Relaxed structures from a DFT study of the gas-phase reaction MoF6 + SiH(NH2)3 → MoHF5 + SiF(NH2)3; second reactant: a molecular model of a hydride on nitride, surface modeled: silicon nitride

They can include metastable forms and fragments. Learned potentials proposed many of the starting structures.

The products' complex (6 F, 7 H, 1 Mo, 3 N and 1 Si atoms, singlet), relaxed in ωB97X-D3(BJ):
18
pbc="F F F"
Mo 1.49 -1.126 1.128
F 3.265 -1.361 1.559
F 1.551 0.234 2.444
F 1.71 -2.928 0.689
F 2.199 -0.001 -0.182
F -1.805 -1.051 -0.828
F 0.137 -1.816 2.172
N 0.029 0.775 -1.965
H 1.003 0.537 -1.857
H -0.229 1.015 -2.909
Si -1.115 0.389 -0.802
H 0.605 -1.468 -0.211
N -2.401 1.481 -0.829
H -3.346 1.22 -0.601
H -2.29 2.461 -1.029
N -0.21 0.321 0.736
H 0.236 1.207 0.966
H -0.829 0.11 1.518
